Relaxed structures from a DFT study of the etch step *AlF3 + *O + HF(g) + H2O(g) → *AlF3-F + *O-H + H2O(g) (HF splitting its H-F bond over AlF3 and O, with H2O as the proton's relay) on fluorinated α-Al2O3(0001), with 15.3 bridging F per nm²

They can include metastable forms, forms that only their symmetry keeps from distorting, and reference structures, such as a clean host or a free molecule. Many lattices were held, and may come from another functional. Learned potentials proposed many of the starting structures, and made any amorphous part.

A slab (42 Al, 43 F, 3 H and 43 O atoms), relaxed in r2SCAN+rVV10 with the first 28 atoms held:
131
Lattice="12.5758 0 0 -6.2879 10.891 0 0 0 22.5" pbc="T T F"
F 10.91 0.639 6
F 1.387 1.123 6
F 3.873 1.349 6
F 6.419 2.195 6
F 9.472 2.679 6
F -0.618 2.905 6
F 1.928 3.751 6
F 4.981 4.235 6
F 7.466 4.461 6
F -2.563 5.307 6
F 0.489 5.791 6
F 2.975 6.017 6
F 5.521 6.863 6
F -4.002 7.347 6
F -1.516 7.573 6
F 1.03 8.419 6
F 4.082 8.903 6
F 6.568 9.129 6
F -3.462 9.975 6
F -0.409 10.459 6
F 2.077 10.684 6
Al 5.391 1.038 6.824
Al 0.899 2.593 6.824
Al 8.984 4.149 6.824
Al 4.492 5.705 6.824
Al 0.001 7.261 6.824
Al -4.491 8.817 6.824
Al 3.594 10.373 6.824
Al 2.696 0.52 7.153
Al 10.78 2.075 7.152
Al 6.287 3.629 7.152
Al 1.798 5.185 7.152
Al -2.693 6.742 7.151
Al 5.391 8.299 7.151
Al 0.898 9.854 7.151
O 4.281 0.077 8.064
O 6.778 0.556 8.063
O 9.605 0.923 8.064
O -0.212 1.633 8.064
O 2.286 2.113 8.067
O 5.113 2.479 8.067
O 7.874 3.19 8.065
O 10.37 3.669 8.064
O 0.622 4.035 8.064
O 3.383 4.744 8.067
O 5.879 5.224 8.064
O 8.707 5.59 8.065
O -1.109 6.3 8.064
O 1.387 6.78 8.063
O 4.217 7.147 8.064
O 6.975 7.856 8.064
O -3.104 8.335 8.064
O -0.277 8.702 8.064
O 2.485 9.412 8.064
O 4.981 9.892 8.065
O -4.768 10.257 8.064
Al 0.001 0.002 8.882
Al 8.085 1.555 8.88
Al 3.594 3.111 8.897
Al -0.896 4.668 8.881
Al 7.187 6.224 8.874
Al 2.695 7.779 8.875
Al -1.796 9.336 8.882
Al 5.388 1.038 9.421
Al 0.901 2.592 9.422
Al 8.986 4.148 9.42
Al 4.49 5.702 9.419
Al 0 7.263 9.419
Al -4.489 8.819 9.418
Al 3.595 10.373 9.42
O 8.363 0.113 10.237
O 11.189 0.48 10.239
O 1.108 0.955 10.233
O 3.873 1.672 10.243
O 6.702 2.036 10.232
O 9.198 2.516 10.237
O -0.62 3.226 10.238
O 2.208 3.594 10.241
O 4.705 4.075 10.242
O 7.461 4.782 10.24
O -2.284 5.15 10.238
O 0.213 5.631 10.235
O 2.97 6.344 10.231
O 5.798 6.704 10.24
O 8.299 7.185 10.236
O -1.519 7.894 10.237
O 1.308 8.265 10.235
O 3.808 8.739 10.24
O 6.564 9.444 10.237
O -3.182 9.816 10.235
O -0.685 10.296 10.236
Al 6.288 3.623 11.144
Al 1.797 5.188 11.149
Al 2.693 0.517 11.16
Al 10.782 2.074 11.161
Al -2.688 6.743 11.159
Al 5.392 8.299 11.154
Al 0.897 9.858 11.158
Al 8.087 1.558 11.471
Al 3.589 3.106 11.508
Al -0.893 4.667 11.473
Al 7.197 6.228 11.458
Al 2.69 7.785 11.459
Al -1.796 9.338 11.473
Al -6.287 10.89 11.473
F 7.058 0.404 12.303
F 9.6 1.244 12.307
F -0.486 1.466 12.305
F 2.534 1.946 12.285
F 5.128 2.801 12.296
F 7.602 3.034 12.295
F -1.923 3.513 12.306
F 0.625 4.361 12.302
F 3.122 4.616 12.28
F 6.162 5.08 12.319
F 8.703 5.911 12.304
F -1.381 6.136 12.305
F 1.67 6.63 12.305
F 4.203 7.461 12.314
F 6.691 7.681 12.313
F -2.824 8.179 12.303
F -0.279 9.023 12.303
F 2.21 9.248 12.305
F 5.259 9.729 12.305
F -4.774 10.563 12.299
F -2.284 10.805 12.303
H 5.158 5.475 14.013
F 3.507 3.134 14.576
H 3.906 3.988 14.738
H 3.958 6.132 14.691
O 4.609 5.432 14.807

A slab (42 Al, 43 F, 3 H and 43 O atoms), relaxed in r2SCAN+rVV10 with the first 28 atoms held:
131
Lattice="12.5758 0 0 -6.2879 10.891 0 0 0 22.5" pbc="T T F"
F 10.91 0.639 6
F 1.387 1.123 6
F 3.873 1.349 6
F 6.419 2.195 6
F 9.472 2.679 6
F -0.618 2.905 6
F 1.928 3.751 6
F 4.981 4.235 6
F 7.466 4.461 6
F -2.563 5.307 6
F 0.489 5.791 6
F 2.975 6.017 6
F 5.521 6.863 6
F -4.002 7.347 6
F -1.516 7.573 6
F 1.03 8.419 6
F 4.082 8.903 6
F 6.568 9.129 6
F -3.462 9.975 6
F -0.409 10.459 6
F 2.077 10.684 6
Al 5.391 1.038 6.824
Al 0.899 2.593 6.824
Al 8.984 4.149 6.824
Al 4.492 5.705 6.824
Al 0.001 7.261 6.824
Al -4.491 8.817 6.824
Al 3.594 10.373 6.824
Al 10.781 2.076 7.147
Al -2.692 6.743 7.145
Al 5.392 8.299 7.144
Al 0.896 9.854 7.146
Al 2.701 0.542 7.162
Al 6.266 3.622 7.162
Al 1.812 5.168 7.161
O 4.287 0.052 8.041
O 0.595 4.042 8.039
O 5.899 5.246 8.04
O 6.784 0.544 8.059
O 9.605 0.921 8.068
O -0.225 1.632 8.064
O 2.278 2.118 8.083
O 5.111 2.47 8.086
O 7.872 3.193 8.074
O 10.363 3.669 8.067
O 3.393 4.751 8.085
O 8.714 5.593 8.069
O -1.116 6.305 8.066
O 1.385 6.778 8.067
O 4.225 7.16 8.065
O 6.977 7.862 8.067
O -3.106 8.329 8.067
O -0.274 8.697 8.065
O 2.488 9.41 8.069
O 4.981 9.891 8.073
O -4.767 10.257 8.071
Al 0.004 0.012 8.873
Al 8.077 1.55 8.867
Al -0.9 4.669 8.868
Al 7.191 6.227 8.85
Al 2.698 7.77 8.857
Al -1.795 9.334 8.869
Al 3.592 3.111 9.118
Al 5.362 1.033 9.401
Al 0.909 2.608 9.404
Al 8.988 4.147 9.417
Al 4.499 5.69 9.397
Al -0.005 7.265 9.41
Al -4.483 8.824 9.411
Al 3.596 10.373 9.42
O 8.369 0.11 10.248
O 1.102 0.968 10.243
O 3.879 1.607 10.218
O 6.701 2.012 10.226
O 9.198 2.518 10.244
O -0.631 3.225 10.237
O 2.142 3.618 10.203
O 4.769 4.127 10.208
O 7.463 4.787 10.248
O -2.289 5.151 10.248
O 0.202 5.636 10.231
O 2.981 6.355 10.23
O 8.303 7.191 10.243
O -1.517 7.893 10.244
O 1.302 8.268 10.234
O 6.573 9.445 10.244
O -3.18 9.811 10.236
O -0.68 10.288 10.234
O 11.189 0.475 10.252
O 5.8 6.716 10.251
O 3.811 8.74 10.267
Al 6.24 3.598 11.04
Al 1.814 5.145 11.049
Al 2.723 0.565 11.085
Al 5.401 8.308 11.131
Al 10.785 2.077 11.157
Al -2.678 6.745 11.158
Al 0.89 9.863 11.151
Al 7.21 6.229 11.427
Al 2.661 7.78 11.436
Al 0.017 0.002 11.464
Al 8.086 1.567 11.459
Al -0.879 4.665 11.461
Al -1.803 9.353 11.46
F 7.066 0.411 12.314
F 9.592 1.267 12.322
F -0.488 1.454 12.323
F 7.561 3.048 12.267
F -1.898 3.515 12.323
F 0.656 4.357 12.298
F 3.162 4.705 12.316
F 8.695 5.925 12.318
F -1.377 6.126 12.316
F 1.673 6.603 12.287
F 6.658 7.643 12.343
F -2.813 8.185 12.314
F -0.292 9.044 12.316
F 2.194 9.231 12.317
F 5.286 9.715 12.317
F -4.747 10.588 12.284
F -2.29 10.83 12.306
F 5.172 2.757 12.384
F 6.174 5.088 12.371
F 4.164 7.455 12.373
F 2.474 1.93 12.46
Al 3.581 3.136 12.814
H 5.497 5.525 13.704
H 4.266 6.466 13.814
O 4.784 5.814 14.351
F 3.716 3.526 14.457
H 4.236 4.975 14.53

A slab (42 Al, 43 F, 3 H and 43 O atoms), relaxed in r2SCAN+rVV10 with the first 28 atoms held:
131
Lattice="12.5758 0 0 -6.2879 10.891 0 0 0 22.5" pbc="T T F"
F 10.91 0.639 6
F 1.387 1.123 6
F 3.873 1.349 6
F 6.419 2.195 6
F 9.472 2.679 6
F -0.618 2.905 6
F 1.928 3.751 6
F 4.981 4.235 6
F 7.466 4.461 6
F -2.563 5.307 6
F 0.489 5.791 6
F 2.975 6.017 6
F 5.521 6.863 6
F -4.002 7.347 6
F -1.516 7.573 6
F 1.03 8.419 6
F 4.082 8.903 6
F 6.568 9.129 6
F -3.462 9.975 6
F -0.409 10.459 6
F 2.077 10.684 6
Al 5.391 1.038 6.824
Al 0.899 2.593 6.824
Al 8.984 4.149 6.824
Al 4.492 5.705 6.824
Al 0.001 7.261 6.824
Al -4.491 8.817 6.824
Al 3.594 10.373 6.824
Al 10.781 2.078 7.148
Al -2.691 6.742 7.146
Al 5.392 8.3 7.143
Al 0.895 9.854 7.145
Al 2.702 0.544 7.163
Al 6.265 3.622 7.162
Al 1.812 5.166 7.163
O 4.29 0.047 8.035
O 0.592 4.042 8.037
O 5.899 5.249 8.037
O 6.786 0.543 8.059
O 9.604 0.922 8.069
O -0.227 1.633 8.063
O 2.276 2.119 8.081
O 5.113 2.47 8.081
O 7.871 3.194 8.075
O 10.361 3.669 8.069
O 3.393 4.754 8.083
O 8.713 5.593 8.071
O -1.115 6.303 8.069
O 1.385 6.775 8.07
O 4.224 7.162 8.068
O 6.976 7.863 8.067
O -3.106 8.328 8.069
O -0.272 8.694 8.065
O 2.488 9.41 8.07
O 4.981 9.891 8.074
O -4.765 10.257 8.069
Al 7.19 6.227 8.844
Al 0.007 0.016 8.869
Al 8.075 1.552 8.869
Al -0.899 4.666 8.873
Al 2.695 7.77 8.855
Al -1.791 9.333 8.87
Al 3.592 3.11 9.124
Al 5.363 1.03 9.394
Al 0.911 2.613 9.404
Al 8.982 4.147 9.421
Al 4.494 5.689 9.395
Al -0.005 7.255 9.415
Al -4.475 8.828 9.408
Al 3.593 10.377 9.419
O 1.101 0.971 10.24
O 3.884 1.6 10.195
O 6.698 2.009 10.228
O 9.193 2.518 10.247
O -0.634 3.224 10.238
O 2.141 3.623 10.194
O 4.769 4.132 10.197
O 0.209 5.632 10.244
O 8.3 7.192 10.246
O -1.518 7.891 10.246
O 1.299 8.266 10.235
O 6.579 9.45 10.239
O -3.179 9.815 10.238
O -0.679 10.286 10.231
O 8.368 0.109 10.251
O 11.188 0.474 10.255
O 7.453 4.783 10.256
O -2.294 5.151 10.252
O 2.988 6.349 10.25
O 5.796 6.72 10.253
O 3.806 8.74 10.268
Al 2.732 0.588 11.09
Al 6.209 3.582 11.052
Al 1.837 5.118 11.091
Al 5.407 8.324 11.094
Al 10.781 2.079 11.159
Al -2.678 6.745 11.16
Al 0.886 9.866 11.151
Al 7.207 6.221 11.415
Al 2.641 7.774 11.431
Al 0.025 0.013 11.461
Al 8.08 1.569 11.461
Al -0.875 4.666 11.464
Al -1.807 9.357 11.459
F 7.063 0.41 12.316
F 9.586 1.27 12.325
F -0.493 1.454 12.327
F 7.544 3.046 12.271
F -1.901 3.516 12.323
F 0.65 4.347 12.31
F 8.682 5.932 12.328
F -1.386 6.123 12.322
F 1.685 6.589 12.3
F 6.647 7.635 12.35
F -2.816 8.186 12.315
F -0.295 9.043 12.315
F 2.19 9.225 12.318
F 5.298 9.71 12.312
F -4.747 10.592 12.286
F -2.285 10.832 12.307
F 2.486 1.944 12.412
F 5.142 2.777 12.389
F 3.163 4.646 12.406
F 6.161 5.094 12.386
F 4.161 7.485 12.379
Al 3.58 3.095 12.993
H 4.57 6.823 13.628
H 5.574 5.608 13.664
O 5.057 6.22 14.292
F 3.672 3.196 14.627
H 5.699 6.767 14.774

A slab (42 Al, 43 F, 3 H and 43 O atoms), relaxed in r2SCAN+rVV10 with the first 28 atoms held:
131
Lattice="12.5758 0 0 -6.2879 10.891 0 0 0 22.5" pbc="T T F"
F 10.91 0.639 6
F 1.387 1.123 6
F 3.873 1.349 6
F 6.419 2.195 6
F 9.472 2.679 6
F -0.618 2.905 6
F 1.928 3.751 6
F 4.981 4.235 6
F 7.466 4.461 6
F -2.563 5.307 6
F 0.489 5.791 6
F 2.975 6.017 6
F 5.521 6.863 6
F -4.002 7.347 6
F -1.516 7.573 6
F 1.03 8.419 6
F 4.082 8.903 6
F 6.568 9.129 6
F -3.462 9.975 6
F -0.409 10.459 6
F 2.077 10.684 6
Al 5.391 1.038 6.824
Al 0.899 2.593 6.824
Al 8.984 4.149 6.824
Al 4.492 5.705 6.824
Al 0.001 7.261 6.824
Al -4.491 8.817 6.824
Al 3.594 10.373 6.824
Al 10.783 2.076 7.149
Al 5.396 8.308 7.146
Al 0.896 9.855 7.149
Al 2.701 0.526 7.153
Al 6.275 3.624 7.158
Al 1.806 5.172 7.162
Al -2.692 6.745 7.15
O 4.296 0.055 8.03
O 0.591 4.041 8.031
O 6.785 0.559 8.066
O 9.608 0.922 8.068
O -0.223 1.634 8.065
O 2.27 2.108 8.051
O 5.116 2.498 8.087
O 7.871 3.192 8.076
O 10.36 3.668 8.068
O 3.412 4.744 8.083
O 5.888 5.237 8.076
O 8.707 5.591 8.07
O -1.114 6.304 8.067
O 1.391 6.774 8.071
O 4.214 7.163 8.063
O 6.974 7.863 8.063
O -3.104 8.334 8.068
O -0.269 8.697 8.068
O 2.485 9.414 8.067
O 4.984 9.893 8.071
O -4.765 10.258 8.069
Al 0.01 0.014 8.884
Al 8.09 1.553 8.877
Al -0.902 4.669 8.872
Al 7.202 6.242 8.87
Al 2.682 7.788 8.879
Al -1.792 9.341 8.878
Al 3.543 3.055 9.01
Al 5.385 1.034 9.411
Al 0.895 2.613 9.409
Al 8.985 4.145 9.424
Al 4.502 5.767 9.355
Al -0.006 7.256 9.42
Al -4.469 8.843 9.427
Al 3.608 10.37 9.424
O 2.162 3.64 10.136
O 8.372 0.1 10.247
O 11.2 0.477 10.248
O 1.118 0.989 10.241
O 3.896 1.631 10.153
O -0.637 3.229 10.232
O -2.295 5.154 10.247
O 0.201 5.627 10.239
O 5.81 6.719 10.242
O 8.304 7.188 10.238
O -1.517 7.896 10.242
O 1.317 8.238 10.244
O 3.811 8.733 10.25
O -3.168 9.838 10.241
O -0.662 10.287 10.231
O 6.703 2.028 10.264
O 9.196 2.51 10.25
O 4.766 4.163 10.288
O 7.46 4.767 10.269
O 3.002 6.312 10.252
O 6.584 9.455 10.25
H 4.117 4.172 11.02
Al 2.762 0.664 11.136
Al 1.803 5.1 11.095
Al 10.794 2.071 11.159
Al 6.32 3.578 11.181
Al -2.68 6.754 11.161
Al 5.402 8.316 11.161
Al 0.9 9.833 11.159
Al 7.203 6.232 11.447
Al 0.052 0.016 11.474
Al 8.109 1.526 11.47
Al -0.896 4.666 11.464
Al 2.699 7.74 11.47
Al -1.809 9.37 11.464
F 7.084 0.381 12.323
F 9.617 1.238 12.319
F -0.475 1.474 12.313
F 7.604 2.993 12.342
F -1.92 3.512 12.313
F 0.628 4.325 12.296
F 8.699 5.924 12.317
F -1.382 6.129 12.316
F 1.713 6.54 12.298
F 4.223 7.461 12.321
F 6.699 7.67 12.325
F -2.819 8.194 12.308
F -0.295 9.027 12.307
F 2.199 9.2 12.319
F 5.306 9.743 12.319
F -4.711 10.654 12.3
F -2.245 10.859 12.3
F 2.607 2.039 12.372
F 5.129 2.781 12.414
F 3.146 4.496 12.362
F 6.177 5.065 12.35
Al 3.653 3.082 13.332
H 5.25 4.984 13.97
O 4.556 4.45 14.389
F 3.351 2.354 14.792
H 4.842 4.145 15.257

A slab (42 Al, 43 F, 3 H and 43 O atoms), relaxed in r2SCAN+rVV10 with the first 28 atoms held:
131
Lattice="12.5758 0 0 -6.2879 10.891 0 0 0 22.5" pbc="T T F"
F 10.91 0.639 6
F 1.387 1.123 6
F 3.873 1.349 6
F 6.419 2.195 6
F 9.472 2.679 6
F -0.618 2.905 6
F 1.928 3.751 6
F 4.981 4.235 6
F 7.466 4.461 6
F -2.563 5.307 6
F 0.489 5.791 6
F 2.975 6.017 6
F 5.521 6.863 6
F -4.002 7.347 6
F -1.516 7.573 6
F 1.03 8.419 6
F 4.082 8.903 6
F 6.568 9.129 6
F -3.462 9.975 6
F -0.409 10.459 6
F 2.077 10.684 6
Al 5.391 1.038 6.824
Al 0.899 2.593 6.824
Al 8.984 4.149 6.824
Al 4.492 5.705 6.824
Al 0.001 7.261 6.824
Al -4.491 8.817 6.824
Al 3.594 10.373 6.824
Al 2.695 0.521 7.153
Al 10.781 2.075 7.151
Al 6.287 3.631 7.152
Al 1.798 5.186 7.153
Al -2.694 6.741 7.151
Al 5.391 8.298 7.152
Al 0.899 9.853 7.151
O 4.281 0.077 8.064
O 6.777 0.555 8.063
O 9.604 0.922 8.064
O -0.212 1.633 8.063
O 2.286 2.113 8.067
O 5.113 2.479 8.067
O 7.874 3.189 8.063
O 10.37 3.669 8.064
O 0.622 4.035 8.064
O 3.383 4.744 8.067
O 5.879 5.224 8.065
O 8.707 5.591 8.064
O -1.11 6.301 8.065
O 1.386 6.781 8.063
O 4.216 7.147 8.064
O 6.976 7.856 8.065
O -3.104 8.336 8.065
O -0.277 8.703 8.064
O 2.484 9.412 8.065
O 4.981 9.892 8.065
O -4.767 10.257 8.065
Al 0.001 0.001 8.882
Al 8.085 1.557 8.874
Al 3.593 3.112 8.896
Al -0.896 4.668 8.881
Al 7.186 6.223 8.881
Al 2.697 7.778 8.88
Al -1.796 9.335 8.876
Al 5.388 1.041 9.418
Al 0.901 2.595 9.421
Al 8.986 4.15 9.418
Al 4.49 5.704 9.422
Al 0.001 7.259 9.419
Al -4.492 8.816 9.421
Al 3.595 10.372 9.42
O 8.36 0.113 10.24
O 11.188 0.481 10.239
O 1.108 0.958 10.232
O 3.871 1.669 10.24
O 6.704 2.037 10.231
O 9.2 2.516 10.235
O -0.621 3.225 10.237
O 2.207 3.593 10.241
O 4.704 4.073 10.242
O 7.465 4.78 10.235
O -2.284 5.149 10.237
O 0.213 5.628 10.235
O 2.969 6.343 10.233
O 5.8 6.704 10.238
O 8.298 7.184 10.238
O -1.519 7.893 10.238
O 1.305 8.264 10.236
O 3.805 8.741 10.239
O 6.564 9.447 10.238
O -3.181 9.819 10.238
O -0.684 10.298 10.238
Al 2.692 0.523 11.149
Al 6.29 3.631 11.148
Al 0.898 9.852 11.15
Al 10.784 2.074 11.159
Al 1.798 5.189 11.16
Al -2.696 6.739 11.159
Al 5.39 8.297 11.161
Al 8.092 1.56 11.458
Al 3.589 3.118 11.507
Al -0.894 4.668 11.472
Al 7.184 6.221 11.472
Al 2.694 7.781 11.471
Al -1.799 9.329 11.462
Al -6.285 10.889 11.473
F 7.052 0.412 12.313
F 9.597 1.243 12.306
F -0.485 1.466 12.305
F 2.55 1.942 12.291
F 5.131 2.768 12.28
F 7.602 3.02 12.306
F -1.926 3.511 12.304
F 0.619 4.356 12.303
F 3.113 4.609 12.289
F 6.16 5.059 12.303
F 8.701 5.909 12.305
F -1.385 6.137 12.304
F 1.657 6.633 12.299
F 4.208 7.469 12.305
F 6.699 7.689 12.306
F -2.824 8.18 12.305
F -0.285 9.038 12.311
F 2.203 9.254 12.303
F 5.261 9.735 12.307
F -4.765 10.569 12.296
F -2.268 10.805 12.31
H 5.343 0.721 13.9
F 3.663 3.076 14.587
H 4.245 2.33 14.716
O 5.251 1.073 14.794
H 6.138 1.347 15.047

A slab (42 Al, 43 F, 3 H and 43 O atoms), relaxed in r2SCAN+rVV10 with the first 28 atoms held:
131
Lattice="12.5758 0 0 -6.2879 10.891 0 0 0 22.5" pbc="T T F"
F 10.91 0.639 6
F 1.387 1.123 6
F 3.873 1.349 6
F 6.419 2.195 6
F 9.472 2.679 6
F -0.618 2.905 6
F 1.928 3.751 6
F 4.981 4.235 6
F 7.466 4.461 6
F -2.563 5.307 6
F 0.489 5.791 6
F 2.975 6.017 6
F 5.521 6.863 6
F -4.002 7.347 6
F -1.516 7.573 6
F 1.03 8.419 6
F 4.082 8.903 6
F 6.568 9.129 6
F -3.462 9.975 6
F -0.409 10.459 6
F 2.077 10.684 6
Al 5.391 1.038 6.824
Al 0.899 2.593 6.824
Al 8.984 4.149 6.824
Al 4.492 5.705 6.824
Al 0.001 7.261 6.824
Al -4.491 8.817 6.824
Al 3.594 10.373 6.824
Al 2.696 0.52 7.153
Al 10.78 2.074 7.152
Al 6.288 3.629 7.152
Al 1.798 5.185 7.152
Al -2.693 6.742 7.151
Al 5.391 8.299 7.151
Al 0.898 9.854 7.151
O 4.28 0.077 8.064
O 6.778 0.556 8.063
O 9.605 0.923 8.064
O -0.212 1.633 8.064
O 2.286 2.113 8.067
O 5.113 2.479 8.067
O 7.874 3.189 8.065
O 10.37 3.669 8.064
O 0.623 4.035 8.065
O 3.383 4.744 8.067
O 5.879 5.224 8.064
O 8.707 5.591 8.064
O -1.11 6.3 8.064
O 1.387 6.78 8.063
O 4.217 7.147 8.064
O 6.975 7.856 8.064
O -3.104 8.335 8.064
O -0.277 8.702 8.064
O 2.485 9.412 8.064
O 4.98 9.891 8.065
O -4.768 10.257 8.064
Al 0.001 0.002 8.882
Al 8.085 1.555 8.88
Al 3.594 3.111 8.898
Al -0.896 4.668 8.881
Al 7.187 6.223 8.873
Al 2.695 7.778 8.875
Al -1.796 9.337 8.881
Al 5.388 1.039 9.421
Al 0.902 2.592 9.423
Al 8.986 4.148 9.42
Al 4.49 5.702 9.419
Al -0.001 7.263 9.418
Al -4.489 8.819 9.419
Al 3.594 10.373 9.42
O 8.363 0.113 10.237
O 11.189 0.48 10.239
O 1.108 0.955 10.233
O 3.873 1.672 10.244
O 6.703 2.037 10.233
O 9.199 2.516 10.237
O -0.62 3.226 10.238
O 2.208 3.594 10.241
O 4.706 4.075 10.242
O 7.462 4.782 10.237
O -2.285 5.15 10.238
O 0.213 5.631 10.234
O 2.969 6.344 10.231
O 5.798 6.704 10.241
O 8.298 7.185 10.237
O -1.519 7.894 10.237
O 1.307 8.266 10.234
O 3.808 8.739 10.242
O 6.564 9.444 10.237
O -3.182 9.817 10.235
O -0.685 10.297 10.236
Al 6.288 3.625 11.147
Al 1.796 5.189 11.147
Al 2.694 0.518 11.161
Al 10.782 2.074 11.161
Al -2.689 6.743 11.158
Al 5.392 8.299 11.154
Al 0.896 9.859 11.158
Al 8.088 1.557 11.47
Al 3.59 3.107 11.511
Al -0.893 4.667 11.473
Al 7.195 6.226 11.457
Al 2.687 7.786 11.46
Al -1.797 9.337 11.472
Al -6.287 10.889 11.473
F 7.057 0.404 12.303
F 9.6 1.244 12.306
F -0.486 1.466 12.305
F 2.536 1.947 12.287
F 5.129 2.8 12.297
F 7.604 3.032 12.298
F -1.924 3.513 12.306
F 0.625 4.361 12.301
F 3.123 4.62 12.279
F 6.171 5.074 12.318
F 8.701 5.912 12.305
F -1.383 6.136 12.305
F 1.669 6.63 12.304
F 4.199 7.457 12.317
F 6.69 7.679 12.313
F -2.825 8.178 12.303
F -0.28 9.023 12.303
F 2.21 9.25 12.303
F 5.258 9.728 12.305
F -4.774 10.564 12.299
F -2.284 10.804 12.303
H 4.245 6.05 14.146
H 5.51 5.29 14.509
F 3.478 3.167 14.571
H 3.863 4.029 14.72
O 4.61 5.454 14.811
